Relaxed structures from a DFT study of Si substituting for Ru at the metastable form of the coincidence interface of RuAl(110) with O-terminated α-quartz SiO2(0001)

They can include metastable forms and reference structures, such as a clean host or a free molecule. Learned potentials proposed many of the starting structures, and made any amorphous part.

A periodic cell (Al66O72Ru65Si31), relaxed in r2SCAN with the first 38 atoms held:
234
Lattice="0 8.4365 0 -14.9137 0 0 -0.3775 -0.368 24.6038" pbc="T T T"
Si -12.149 1.539 21.187
Si -7.109 1.477 21.15
Si -4.589 5.694 21.161
Si -9.642 5.775 21.164
Si -2.191 1.655 21.312
Si -14.53 5.957 21.252
O -5.841 2.028 22.003
O -3.254 6.054 22.018
O -13.243 0.809 22.143
O -10.845 1.827 22.109
O -10.687 4.999 22.146
O -5.65 5.104 22.238
O -13.221 6.101 22.187
O -8.434 6.204 22.179
O -8.008 0.705 22.294
O -0.905 1.721 22.322
O -3.345 1.263 22.426
O -0.666 5.483 22.448
Al -5.066 1.272 23.49
Al -14.29 1.354 23.508
Al -2.251 5.518 23.451
Ru -9.938 3.483 23.61
Ru -6.444 3.463 23.625
Al -11.145 5.762 23.739
Ru -9.379 7.643 23.668
Ru -12.75 7.711 23.694
Ru -3.587 7.673 23.72
Al -10.987 1.09 23.755
Al -8.199 1.656 23.828
Ru -0.695 3.489 23.822
Al -8.128 5.328 23.751
Al -14.022 5.457 23.793
Ru -6.732 7.784 23.785
Al -2.129 1.328 23.922
Ru -3.637 3.45 23.909
Al -5.231 5.747 23.873
Ru -0.716 7.587 23.914
Ru -12.616 3.34 23.998
Ru -6.237 1.731 1.112
Ru -12.244 1.83 1.06
Ru -3.238 5.925 1.117
Ru -9.241 5.974 1.142
Ru -0.339 6.025 1.148
Ru -9.259 1.743 1.188
Ru -0.243 1.719 1.208
Ru -3.332 1.776 1.194
Al -7.76 3.855 1.168
Ru -12.215 5.944 1.182
Ru -6.297 5.98 1.184
Al -10.739 8.064 1.16
Al -4.75 8.07 1.201
Al -1.739 3.836 1.299
Al -13.813 3.91 1.331
Al -10.634 3.893 1.317
Al -4.841 3.882 1.257
Al -13.652 8.08 1.266
Al -7.776 8.084 1.261
Al -1.853 8.122 1.286
Al -7.726 1.744 3.295
Al -13.686 1.761 3.331
Al -10.762 1.774 3.303
Al -4.802 1.772 3.318
Al -1.79 1.756 3.312
Ru -12.225 3.88 3.344
Ru -9.213 3.855 3.344
Ru -6.29 3.883 3.31
Ru -3.283 3.862 3.323
Al -13.727 5.988 3.308
Al -10.716 5.973 3.304
Al -7.787 6.001 3.297
Al -4.741 5.973 3.267
Al -1.798 5.985 3.301
Ru -12.208 8.088 3.308
Ru -9.267 8.103 3.306
Ru -6.247 8.083 3.312
Ru -3.295 8.096 3.32
Ru -0.289 8.094 3.33
Ru -0.304 3.867 3.379
Ru -9.249 1.789 5.43
Ru -6.252 1.788 5.449
Ru -3.29 1.776 5.43
Ru -0.291 1.776 5.433
Al -10.764 3.883 5.445
Al -4.758 3.887 5.401
Ru -12.222 5.995 5.423
Ru -9.242 5.973 5.432
Ru -6.25 5.989 5.377
Ru -3.263 5.995 5.409
Ru -0.321 5.987 5.409
Al -13.72 8.098 5.438
Al -10.742 8.098 5.42
Al -7.757 8.106 5.391
Al -4.746 8.106 5.415
Al -1.793 8.112 5.426
Ru -12.225 1.765 5.453
Al -13.688 3.885 5.466
Al -7.734 3.882 5.452
Al -1.811 3.875 5.462
Al -13.771 6.007 7.449
Al -4.757 6.017 7.433
Al -10.76 1.791 7.548
Al -7.728 1.778 7.523
Al -1.81 1.797 7.5
Ru -0.289 3.893 7.533
Al -10.723 5.994 7.523
Al -7.684 6.009 7.466
Ru -9.264 8.1 7.502
Ru -6.209 8.127 7.479
Ru -0.334 8.103 7.545
Al -13.724 1.79 7.561
Al -4.739 1.785 7.607
Ru -9.213 3.88 7.569
Ru -6.227 3.883 7.574
Ru -3.32 3.901 7.554
Al -1.793 6.001 7.586
Ru -12.234 8.101 7.564
Ru -3.252 8.112 7.551
Ru -12.213 3.912 7.652
Al -7.735 8.147 9.363
Al -1.794 4.021 9.491
Al -13.771 8.174 9.502
Ru -9.267 1.775 9.649
Al -13.808 3.827 9.634
Ru -7.718 4.015 9.634
Al -10.788 8.11 9.591
Al -4.704 8.226 9.613
Al -4.812 3.83 9.729
Al -10.57 3.912 9.696
Ru -12.353 5.984 9.669
Ru -9.085 6.035 9.687
Ru -3.412 6.008 9.696
Ru -6.074 6.074 9.666
Al -1.796 8.03 9.672
Ru -6.286 1.764 9.796
Ru -3.158 1.833 9.823
Ru -0.407 1.8 9.753
Ru -12.27 1.802 9.923
Ru -0.176 6.003 9.878
Ru -10.845 5.928 11.447
Ru -9.175 8.006 11.569
Ru -6.823 8.186 11.551
Al -7.835 2.483 11.652
Al -1.882 5.748 11.733
Al -14.047 1.28 11.807
Ru -10.773 1.688 11.76
Al -4.652 1.651 11.825
Al -1.457 2.672 11.795
Al -7.169 5.644 11.883
Al -13.613 6.63 11.925
Si -11.648 3.812 12.069
O -2.199 4.103 12.697
O -5 0.166 12.774
O -7.417 4.139 12.783
O -14.47 8.173 12.778
O -13.028 4.215 12.917
O -10.411 0.192 13.087
O -8.872 2.263 13.123
O -14.856 2.424 13.066
O -4.436 2.768 13.141
O -12.214 6.704 13.077
O -1.792 6.781 13.125
O -6.654 6.692 13.263
Si -3.377 3.714 13.833
Si -0.806 7.79 13.844
Si -13.92 3.414 14.001
Si -8.33 3.507 13.995
Si -11.306 7.66 14.023
Si -5.822 7.89 13.983
O -1.649 0.625 14.397
O -4.104 5.006 14.441
O -9.468 4.479 14.589
O -6.845 0.503 14.67
O -14.791 4.51 14.788
O -12.284 0.127 14.931
O -12.919 2.646 15.002
O -2.573 2.984 15.039
O -10.276 6.893 15.006
O -14.974 7.119 15.117
O -7.382 3.046 15.213
O -4.863 7.364 15.167
Si -2 1.61 15.642
Si -9.609 5.625 15.73
Si -4.419 5.923 15.729
Si -12.242 1.443 15.848
Si -6.992 1.606 15.831
Si -14.562 5.739 15.825
O -10.727 1.777 16.309
O -13.02 5.814 16.288
O -0.628 1.932 16.433
O -8.15 5.933 16.353
O -5.593 1.803 16.596
O -3.059 6.123 16.567
O -3.067 0.991 16.688
O -5.589 5.299 16.665
O -8.175 1.135 16.82
O -10.583 5.139 16.929
O -0.55 5.487 17.13
O -13.135 1.173 17.164
Si -7.01 5.495 17.426
Si -4.425 1.227 17.537
Si -9.633 1.389 17.454
Si -12.041 5.476 17.534
Si -14.638 1.438 17.676
Si -2.049 5.608 17.701
O -4.87 -0.175 18.189
O -10.049 0.004 18.177
O -7.422 4.118 18.181
O -2.484 4.147 18.21
O -0.335 0.07 18.265
O -12.596 4.176 18.311
O -9.561 2.605 18.515
O -6.896 6.663 18.541
O -11.993 6.726 18.559
O -4.204 2.279 18.748
O -14.619 2.564 18.835
O -2.059 6.644 18.944
Si -8.5 3.567 19.269
Si -5.93 7.717 19.285
Si -11.041 7.816 19.289
Si -3.415 3.529 19.366
Si -13.58 3.631 19.467
Si -1.151 7.855 19.489
O -6.787 0.489 19.913
O -11.91 0.582 19.91
O -4.41 4.648 19.938
O -9.251 4.829 19.92
O -14.434 4.843 20.101
O -2.097 0.516 20.188
O -7.82 2.755 20.475
O -10.234 7.122 20.495
O -5.127 7.057 20.504
O -12.729 2.947 20.643
O -2.48 3.061 20.608
O -15.02 7.336 20.601

A periodic cell (Al66O72Ru65Si31), relaxed in r2SCAN with the first 38 atoms held:
234
Lattice="0 8.4365 0 -14.9137 0 0 -0.3775 -0.368 24.6038" pbc="T T T"
Si -12.149 1.539 21.187
Si -7.109 1.477 21.15
Si -4.589 5.694 21.161
Si -9.642 5.775 21.164
Si -2.191 1.655 21.312
Si -14.53 5.957 21.252
O -5.841 2.028 22.003
O -3.254 6.054 22.018
O -13.243 0.809 22.143
O -10.845 1.827 22.109
O -10.687 4.999 22.146
O -5.65 5.104 22.238
O -13.221 6.101 22.187
O -8.434 6.204 22.179
O -8.008 0.705 22.294
O -0.905 1.721 22.322
O -3.345 1.263 22.426
O -0.666 5.483 22.448
Al -5.066 1.272 23.49
Al -14.29 1.354 23.508
Al -2.251 5.518 23.451
Ru -9.938 3.483 23.61
Ru -6.444 3.463 23.625
Al -11.145 5.762 23.739
Ru -9.379 7.643 23.668
Ru -12.75 7.711 23.694
Ru -3.587 7.673 23.72
Al -10.987 1.09 23.755
Al -8.199 1.656 23.828
Ru -0.695 3.489 23.822
Al -8.128 5.328 23.751
Al -14.022 5.457 23.793
Ru -6.732 7.784 23.785
Al -2.129 1.328 23.922
Ru -3.637 3.45 23.909
Al -5.231 5.747 23.873
Ru -0.716 7.587 23.914
Ru -12.616 3.34 23.998
Ru -6.243 1.709 1.114
Ru -12.245 1.81 1.063
Ru -3.239 5.902 1.111
Ru -9.245 5.951 1.142
Ru -0.339 6.003 1.146
Ru -9.259 1.721 1.192
Ru -0.239 1.695 1.206
Ru -3.336 1.751 1.192
Al -7.765 3.837 1.172
Ru -12.215 5.921 1.183
Ru -6.299 5.959 1.185
Al -10.738 8.047 1.166
Al -4.756 8.05 1.208
Al -1.735 3.809 1.296
Al -13.812 3.887 1.329
Al -10.637 3.865 1.318
Al -4.847 3.856 1.255
Al -13.647 8.055 1.27
Al -7.783 8.06 1.266
Al -1.857 8.098 1.282
Al -13.679 1.713 3.337
Al -10.759 1.726 3.317
Al -7.74 1.701 3.307
Al -4.82 1.726 3.32
Al -1.787 1.711 3.301
Ru -12.227 3.831 3.348
Ru -9.225 3.806 3.347
Ru -6.298 3.838 3.308
Ru -3.28 3.815 3.31
Al -13.731 5.945 3.304
Al -10.712 5.928 3.303
Al -4.74 5.928 3.254
Al -1.795 5.941 3.296
Al -7.806 5.951 3.298
Ru -12.204 8.04 3.322
Ru -6.262 8.036 3.325
Ru -0.29 8.048 3.324
Ru -9.271 8.059 3.324
Ru -3.301 8.053 3.318
Ru -0.298 3.821 3.378
Ru -6.256 5.925 5.35
Ru -3.289 1.705 5.406
Ru -0.289 1.708 5.423
Al -7.768 3.812 5.446
Al -4.753 3.816 5.369
Al -1.807 3.81 5.445
Ru -12.226 5.926 5.409
Ru -9.262 5.901 5.446
Ru -3.264 5.934 5.39
Ru -0.317 5.92 5.413
Al -13.728 8.031 5.437
Al -7.786 8.029 5.432
Al -4.762 8.045 5.421
Al -1.79 8.041 5.422
Ru -12.217 1.695 5.473
Ru -9.26 1.711 5.477
Ru -6.279 1.717 5.468
Al -13.688 3.808 5.476
Al -10.764 3.807 5.456
Al -10.728 8.025 5.462
Al -13.752 5.916 7.443
Al -7.676 5.903 7.424
Al -4.755 5.934 7.385
Al -1.802 1.708 7.467
Ru -6.224 3.772 7.495
Ru -3.316 3.805 7.514
Ru -0.301 3.806 7.537
Al -10.782 5.898 7.536
Ru -3.261 8.029 7.536
Ru -6.227 8.052 7.514
Al -13.751 1.696 7.574
Al -10.743 1.665 7.625
Al -7.805 1.661 7.583
Al -4.727 1.688 7.572
Ru -12.212 3.81 7.644
Ru -9.238 3.791 7.617
Al -1.808 5.914 7.572
Ru -9.271 7.947 7.616
Ru -12.259 8.016 7.558
Ru -0.338 8.02 7.55
Al -1.829 3.928 9.48
Al -7.67 7.917 9.474
Al -4.772 3.701 9.649
Ru -7.634 3.862 9.619
Ru -6.102 5.897 9.586
Al -13.786 8.104 9.555
Al -4.716 8.113 9.61
Ru -6.315 1.707 9.728
Al -13.849 3.661 9.653
Al -10.559 3.719 9.742
Ru -12.511 5.862 9.726
Ru -9.128 5.855 9.651
Ru -3.479 5.906 9.662
Al -10.949 7.949 9.654
Al -1.827 7.895 9.659
Ru -12.258 1.692 9.794
Ru -3.154 1.704 9.777
Ru -0.49 1.684 9.793
Ru -0.222 5.893 9.771
Ru -9.267 1.484 9.922
Ru -10.567 6.063 11.422
Ru -12.168 3.889 11.59
Ru -7.119 0.247 11.651
Al -1.943 5.734 11.651
Si -9.395 8.16 11.68
Al -13.756 1.321 11.842
Al -4.652 1.603 11.762
Al -7.915 2.607 11.756
Al -7.243 5.703 11.807
Al -1.211 2.736 11.857
Ru -10.929 2.065 12.03
Al -13.34 6.494 12.161
O -5.164 0.165 12.7
O -2.156 4.094 12.67
O -7.385 4.212 12.827
O -14.304 8.113 12.764
O -4.426 2.768 13.022
O -13.535 4.886 13
O -1.686 6.778 13.012
O -10.123 0.309 13.131
O -14.71 2.518 13.079
O -9.172 2.635 13.113
O -11.858 6.817 13.137
O -6.941 6.844 13.168
Si -3.372 3.685 13.76
Si -0.702 7.765 13.765
Si -5.964 7.895 13.93
Si -13.934 3.672 13.994
Si -8.417 3.731 14.021
Si -11.11 7.865 14.086
O -1.554 0.601 14.329
O -4.102 4.964 14.401
O -9.436 4.837 14.569
O -6.901 0.562 14.661
O -12.192 0.417 14.753
O -12.726 2.957 14.837
O -2.601 2.912 14.948
O -14.899 4.384 15.074
O -14.934 7.067 15.058
O -4.987 7.285 15.055
O -7.544 3.091 15.215
O -10.198 7.216 15.253
Si -2.024 1.551 15.567
Si -12.202 1.696 15.733
Si -4.449 5.895 15.672
Si -7.058 1.667 15.819
Si -9.572 5.849 15.828
Si -14.588 5.747 15.898
O -10.705 1.921 16.305
O -13.03 5.836 16.316
O -3.153 0.927 16.548
O -0.734 1.915 16.455
O -8.104 6.046 16.451
O -3.093 6.151 16.511
O -5.639 1.874 16.554
O -5.584 5.267 16.652
O -8.195 1.163 16.842
O -13.171 1.353 16.976
O -10.563 5.241 16.952
O -0.568 5.665 17.223
Si -4.456 1.253 17.46
Si -9.659 1.431 17.458
Si -6.971 5.49 17.47
Si -14.641 1.483 17.626
Si -12.04 5.511 17.552
Si -2.101 5.704 17.699
O -4.92 -0.131 18.143
O -10.098 0.035 18.144
O -7.428 4.099 18.169
O -2.488 4.237 18.227
O -15.149 0.092 18.27
O -12.555 4.192 18.323
O -9.581 2.613 18.555
O -6.822 6.604 18.625
O -12.026 6.751 18.586
O -4.151 2.304 18.653
O -14.601 2.601 18.791
O -2.141 6.772 18.909
Si -3.412 3.549 19.349
Si -8.498 3.569 19.277
Si -5.895 7.731 19.3
Si -11.046 7.83 19.288
Si -13.563 3.643 19.461
Si -1.124 7.893 19.46
O -6.782 0.482 19.922
O -11.915 0.594 19.905
O -4.436 4.638 19.939
O -9.237 4.838 19.921
O -14.424 4.845 20.101
O -2.055 0.563 20.158
O -7.809 2.759 20.476
O -10.221 7.126 20.478
O -5.056 7.091 20.505
O -12.733 2.944 20.642
O -2.504 3.06 20.603
O -15.036 7.32 20.584

A periodic cell (Al66O72Ru65Si31), relaxed in r2SCAN with the first 38 atoms held:
234
Lattice="0 8.4365 0 -14.9137 0 0 -0.3775 -0.368 24.6038" pbc="T T T"
Si -12.149 1.539 21.187
Si -7.109 1.477 21.15
Si -4.589 5.694 21.161
Si -9.642 5.775 21.164
Si -2.191 1.655 21.312
Si -14.53 5.957 21.252
O -5.841 2.028 22.003
O -3.254 6.054 22.018
O -13.243 0.809 22.143
O -10.845 1.827 22.109
O -10.687 4.999 22.146
O -5.65 5.104 22.238
O -13.221 6.101 22.187
O -8.434 6.204 22.179
O -8.008 0.705 22.294
O -0.905 1.721 22.322
O -3.345 1.263 22.426
O -0.666 5.483 22.448
Al -5.066 1.272 23.49
Al -14.29 1.354 23.508
Al -2.251 5.518 23.451
Ru -9.938 3.483 23.61
Ru -6.444 3.463 23.625
Al -11.145 5.762 23.739
Ru -9.379 7.643 23.668
Ru -12.75 7.711 23.694
Ru -3.587 7.673 23.72
Al -10.987 1.09 23.755
Al -8.199 1.656 23.828
Ru -0.695 3.489 23.822
Al -8.128 5.328 23.751
Al -14.022 5.457 23.793
Ru -6.732 7.784 23.785
Al -2.129 1.328 23.922
Ru -3.637 3.45 23.909
Al -5.231 5.747 23.873
Ru -0.716 7.587 23.914
Ru -12.616 3.34 23.998
Ru -6.234 1.721 1.11
Ru -12.245 1.819 1.06
Ru -3.234 5.914 1.119
Ru -9.24 5.965 1.144
Ru -9.257 1.733 1.186
Ru -0.238 1.708 1.207
Ru -3.329 1.765 1.192
Al -7.758 3.848 1.169
Ru -12.213 5.933 1.185
Ru -6.295 5.972 1.186
Ru -0.335 6.013 1.154
Al -10.736 8.056 1.163
Al -4.747 8.058 1.211
Al -1.733 3.825 1.298
Al -13.809 3.9 1.332
Al -10.634 3.881 1.315
Al -4.839 3.872 1.258
Al -13.651 8.066 1.269
Al -7.774 8.072 1.266
Al -1.849 8.109 1.288
Al -13.687 1.738 3.337
Al -10.764 1.749 3.292
Al -7.725 1.726 3.286
Al -1.776 1.735 3.301
Al -4.792 1.753 3.313
Ru -9.216 3.837 3.341
Ru -3.27 3.846 3.32
Ru -12.22 3.856 3.348
Ru -6.287 3.863 3.306
Al -13.723 5.965 3.316
Al -10.715 5.953 3.308
Al -7.779 5.979 3.307
Al -4.74 5.956 3.277
Al -1.784 5.965 3.313
Ru -12.206 8.063 3.314
Ru -9.263 8.081 3.313
Ru -6.245 8.063 3.326
Ru -3.284 8.074 3.326
Ru -0.282 8.069 3.337
Ru -0.295 3.846 3.381
Ru -12.218 1.728 5.448
Ru -9.259 1.746 5.41
Ru -3.253 1.747 5.41
Ru -0.293 1.743 5.443
Ru -6.249 1.765 5.431
Al -7.75 3.854 5.438
Al -4.742 3.858 5.379
Ru -9.244 5.947 5.438
Ru -12.218 5.954 5.435
Ru -6.243 5.957 5.396
Ru -3.251 5.97 5.417
Ru -0.298 5.955 5.433
Al -10.739 8.058 5.433
Al -7.758 8.073 5.412
Al -4.739 8.079 5.42
Al -1.78 8.072 5.444
Al -13.683 3.846 5.472
Al -10.752 3.846 5.456
Al -1.794 3.851 5.469
Al -13.709 8.061 5.453
Al -13.719 1.731 7.548
Al -7.768 1.744 7.453
Al -4.696 1.749 7.496
Ru -0.27 3.847 7.545
Ru -6.232 3.859 7.518
Ru -3.321 3.853 7.541
Al -10.72 5.942 7.546
Al -13.731 5.958 7.517
Al -7.717 5.979 7.473
Al -4.741 5.997 7.456
Ru -9.268 8.072 7.541
Ru -6.204 8.145 7.509
Al -10.751 1.742 7.554
Al -1.801 1.755 7.559
Ru -12.213 3.843 7.636
Ru -9.214 3.845 7.588
Al -1.774 5.964 7.595
Ru -12.215 8.048 7.579
Ru -3.257 8.092 7.571
Ru -0.313 8.069 7.556
Al -7.732 7.955 9.375
Al -1.781 3.913 9.484
Ru -7.595 3.735 9.622
Ru -6.183 5.959 9.608
Al -13.726 8.045 9.554
Ru -9.223 1.667 9.678
Al -13.765 3.794 9.709
Al -10.559 3.78 9.7
Al -4.763 3.905 9.709
Ru -12.249 5.882 9.745
Ru -9.153 5.916 9.747
Ru -3.326 5.957 9.677
Al -10.825 8.007 9.704
Al -4.708 8.037 9.652
Al -1.792 8.044 9.684
Ru -12.256 1.704 9.804
Si -6.174 1.748 9.814
Ru -0.339 1.732 9.755
Ru -3.356 1.782 9.835
Ru -0.212 5.954 9.827
Ru -6.737 0.133 11.422
Ru -10.666 5.777 11.61
Ru -9.144 8.047 11.566
Ru -12.017 3.744 11.719
Al -1.855 5.681 11.725
Ru -10.758 1.742 11.771
Al -7.892 2.401 11.784
Al -1.451 2.578 11.78
Al -13.96 1.259 11.861
Al -7.265 5.709 11.857
Al -4.41 1.489 12.002
Al -13.521 6.347 12.074
O -2.212 4.045 12.678
O -7.427 4.141 12.742
O -4.968 0.032 12.819
O -14.413 8.103 12.784
O -13.538 4.702 12.922
O -10.322 0.241 13.064
O -14.844 2.435 13.077
O -12.037 6.725 13.093
O -1.744 6.726 13.103
O -9.056 2.424 13.18
O -4.461 2.723 13.206
O -6.862 6.752 13.253
Si -3.378 3.695 13.84
Si -0.767 7.751 13.822
Si -14.031 3.571 13.976
Si -8.384 3.64 13.992
Si -11.243 7.764 14.034
Si -5.935 7.858 13.98
O -1.642 0.585 14.363
O -4.1 4.997 14.439
O -9.44 4.731 14.52
O -6.866 0.586 14.62
O -12.282 0.297 14.796
O -12.846 2.844 14.84
O -2.577 2.954 15.032
O -14.94 4.404 15.018
O -14.971 7.078 15.113
O -10.255 7.099 15.135
O -7.464 3.116 15.211
O -5.025 7.297 15.191
Si -2.029 1.562 15.611
Si -12.249 1.611 15.729
Si -4.459 5.895 15.734
Si -7.039 1.666 15.8
Si -9.591 5.772 15.76
Si -14.606 5.726 15.896
O -10.741 1.875 16.263
O -13.044 5.799 16.299
O -0.694 1.89 16.445
O -8.129 6 16.403
O -3.137 0.946 16.617
O -5.643 1.843 16.584
O -3.094 6.14 16.561
O -5.589 5.231 16.695
O -8.217 1.167 16.783
O -10.577 5.193 16.908
O -13.157 1.3 17.03
O -0.565 5.606 17.235
Si -9.676 1.424 17.416
Si -4.465 1.238 17.498
Si -12.04 5.489 17.53
Si -7.004 5.479 17.455
Si -14.634 1.458 17.646
Si -2.092 5.666 17.725
O -10.096 0.032 18.127
O -4.913 -0.156 18.168
O -7.453 4.098 18.173
O -2.494 4.195 18.232
O -15.173 0.075 18.28
O -12.56 4.184 18.323
O -9.595 2.604 18.519
O -6.869 6.619 18.595
O -12.007 6.738 18.557
O -4.187 2.287 18.702
O -14.606 2.585 18.804
O -2.122 6.723 18.948
Si -8.523 3.554 19.269
Si -5.922 7.716 19.295
Si -11.041 7.825 19.272
Si -3.425 3.534 19.361
Si -13.567 3.638 19.46
Si -1.133 7.878 19.478
O -6.791 0.479 19.923
O -11.909 0.583 19.91
O -4.434 4.639 19.943
O -9.259 4.819 19.927
O -14.425 4.845 20.102
O -2.069 0.551 20.167
O -7.83 2.745 20.47
O -10.217 7.122 20.467
O -5.093 7.074 20.508
O -12.735 2.943 20.644
O -2.504 3.061 20.613
O -15.032 7.33 20.603

A periodic cell (Al66O72Ru65Si31), relaxed in r2SCAN with the first 38 atoms held:
234
Lattice="0 8.4365 0 -14.9137 0 0 -0.3775 -0.368 24.6038" pbc="T T T"
Si -12.149 1.539 21.187
Si -7.109 1.477 21.15
Si -4.589 5.694 21.161
Si -9.642 5.775 21.164
Si -2.191 1.655 21.312
Si -14.53 5.957 21.252
O -5.841 2.028 22.003
O -3.254 6.054 22.018
O -13.243 0.809 22.143
O -10.845 1.827 22.109
O -10.687 4.999 22.146
O -5.65 5.104 22.238
O -13.221 6.101 22.187
O -8.434 6.204 22.179
O -8.008 0.705 22.294
O -0.905 1.721 22.322
O -3.345 1.263 22.426
O -0.666 5.483 22.448
Al -5.066 1.272 23.49
Al -14.29 1.354 23.508
Al -2.251 5.518 23.451
Ru -9.938 3.483 23.61
Ru -6.444 3.463 23.625
Al -11.145 5.762 23.739
Ru -9.379 7.643 23.668
Ru -12.75 7.711 23.694
Ru -3.587 7.673 23.72
Al -10.987 1.09 23.755
Al -8.199 1.656 23.828
Ru -0.695 3.489 23.822
Al -8.128 5.328 23.751
Al -14.022 5.457 23.793
Ru -6.732 7.784 23.785
Al -2.129 1.328 23.922
Ru -3.637 3.45 23.909
Al -5.231 5.747 23.873
Ru -0.716 7.587 23.914
Ru -12.616 3.34 23.998
Ru -6.244 1.717 1.112
Ru -12.248 1.819 1.059
Ru -3.243 5.909 1.121
Ru -9.246 5.96 1.145
Ru -9.261 1.73 1.188
Ru -0.248 1.704 1.206
Ru -3.339 1.762 1.189
Al -7.766 3.845 1.169
Ru -12.219 5.928 1.186
Ru -6.302 5.966 1.187
Ru -0.344 6.009 1.152
Al -10.742 8.053 1.16
Al -4.756 8.056 1.206
Al -1.745 3.82 1.3
Al -13.819 3.896 1.33
Al -10.636 3.877 1.318
Al -4.848 3.867 1.26
Al -13.656 8.063 1.264
Al -7.783 8.068 1.262
Al -1.859 8.106 1.281
Al -13.691 1.729 3.317
Al -10.763 1.744 3.3
Al -7.743 1.717 3.297
Al -4.81 1.744 3.31
Al -1.806 1.727 3.3
Ru -12.234 3.849 3.342
Ru -9.221 3.83 3.349
Ru -3.293 3.839 3.327
Ru -6.305 3.855 3.315
Al -10.724 5.943 3.314
Al -4.764 5.947 3.278
Al -13.737 5.957 3.316
Al -7.8 5.974 3.311
Al -1.795 5.955 3.315
Ru -12.214 8.054 3.309
Ru -9.279 8.073 3.31
Ru -6.264 8.057 3.315
Ru -3.301 8.062 3.315
Ru -0.296 8.064 3.326
Ru -0.312 3.835 3.379
Ru -12.239 1.716 5.428
Ru -9.263 1.741 5.44
Ru -6.263 1.748 5.439
Ru -3.3 1.737 5.421
Ru -0.305 1.728 5.409
Al -10.766 3.833 5.44
Al -4.789 3.851 5.404
Ru -12.236 5.939 5.436
Ru -0.31 5.942 5.435
Ru -6.286 5.953 5.401
Ru -3.281 5.953 5.404
Al -13.729 8.045 5.434
Al -10.755 8.052 5.428
Al -7.785 8.066 5.404
Al -4.759 8.064 5.4
Al -1.799 8.062 5.419
Al -13.704 3.836 5.466
Al -7.758 3.84 5.467
Al -1.816 3.838 5.463
Ru -9.267 5.933 5.463
Al -4.772 5.965 7.435
Al -13.758 1.706 7.524
Al -10.777 1.719 7.547
Al -7.729 1.731 7.503
Al -1.808 1.738 7.49
Ru -3.348 3.839 7.534
Ru -0.296 3.827 7.537
Al -13.738 5.926 7.546
Al -7.766 5.971 7.531
Ru -12.259 8.034 7.548
Ru -0.338 8.032 7.538
Ru -9.298 8.062 7.537
Ru -6.22 8.075 7.462
Ru -3.27 8.074 7.527
Al -4.764 1.746 7.586
Ru -12.219 3.812 7.6
Ru -9.239 3.83 7.597
Ru -6.278 3.854 7.604
Al -10.75 5.939 7.579
Al -1.833 5.941 7.558
Al -7.702 8.054 9.331
Al -1.84 3.932 9.469
Ru -9.221 1.714 9.647
Ru -6.143 6.013 9.644
Al -13.778 8.022 9.573
Al -10.891 8.089 9.645
Al -4.713 8.164 9.584
Ru -12.313 1.703 9.743
Ru -0.397 1.723 9.741
Al -13.775 3.789 9.674
Al -10.636 3.8 9.683
Al -4.814 3.803 9.721
Ru -7.789 4.005 9.676
Ru -12.249 5.917 9.739
Ru -3.448 5.965 9.68
Al -1.83 7.996 9.654
Ru -6.291 1.754 9.779
Ru -3.165 1.781 9.815
Ru -0.339 5.914 9.75
Ru -9.255 6.06 9.991
Ru -6.813 -0.004 11.536
Ru -9.016 8.012 11.544
Ru -10.721 1.639 11.683
Al -7.838 2.522 11.716
Ru -12.069 3.59 11.684
Si -10.994 5.747 11.67
Al -13.798 5.828 11.651
Al -1.897 5.753 11.709
Al -4.577 1.624 11.845
Al -1.425 2.686 11.804
Al -13.917 1.356 11.882
Al -7.091 5.703 11.917
O -2.24 4.125 12.664
O -14.426 -0.085 12.824
O -4.961 0.127 12.765
O -7.309 4.169 12.796
O -14.924 2.556 13.045
O -13.431 4.716 13.005
O -10.154 0.261 13.057
O -8.99 2.49 13.111
O -4.468 2.788 13.121
O -11.438 6.484 13.12
O -1.684 6.8 13.063
O -6.714 6.765 13.3
Si -3.399 3.729 13.813
Si -0.711 7.832 13.798
Si -14.022 3.566 13.993
Si -8.322 3.655 13.995
Si -5.82 7.919 13.998
Si -10.967 7.718 14.055
O -1.654 0.593 14.402
O -4.115 5.025 14.433
O -9.364 4.749 14.548
O -6.79 0.602 14.647
O -12.14 0.164 14.733
O -12.873 2.708 14.779
O -2.604 2.968 14.997
O -14.889 4.41 15.052
O -14.92 7.098 15.075
O -7.438 3.112 15.231
O -9.996 7.19 15.232
O -4.895 7.361 15.197
Si -2.036 1.595 15.61
Si -12.235 1.489 15.664
Si -4.386 5.932 15.74
Si -7.014 1.67 15.826
Si -9.476 5.776 15.802
Si -14.552 5.767 15.88
O -10.758 1.83 16.254
O -12.984 5.814 16.276
O -0.705 1.945 16.449
O -8.019 5.95 16.447
O -2.995 6.135 16.527
O -3.13 0.989 16.636
O -5.643 1.865 16.643
O -5.487 5.275 16.74
O -8.214 1.152 16.766
O -13.184 1.172 16.933
O -10.52 5.226 16.911
O -0.492 5.647 17.241
Si -9.667 1.428 17.403
Si -4.446 1.259 17.529
Si -11.993 5.51 17.518
Si -6.904 5.462 17.508
Si -14.622 1.45 17.606
Si -2.024 5.67 17.719
O -4.876 -0.144 18.194
O -10.061 0.058 18.166
O -7.358 4.084 18.231
O -2.442 4.204 18.236
O -15.188 0.094 18.273
O -12.508 4.211 18.327
O -9.564 2.649 18.462
O -11.982 6.762 18.541
O -6.819 6.61 18.639
O -4.163 2.308 18.73
O -14.52 2.582 18.755
O -2.102 6.72 18.947
Si -8.499 3.562 19.268
Si -5.89 7.73 19.319
Si -11.028 7.838 19.279
Si -3.389 3.557 19.364
Si -13.528 3.651 19.447
Si -1.127 7.885 19.475
O -6.777 0.492 19.919
O -11.913 0.589 19.908
O -4.409 4.661 19.93
O -9.241 4.831 19.92
O -14.409 4.842 20.099
O -2.07 0.55 20.17
O -7.863 2.731 20.485
O -10.223 7.125 20.48
O -5.076 7.097 20.544
O -12.718 2.951 20.646
O -2.484 3.073 20.624
O -15.024 7.332 20.599
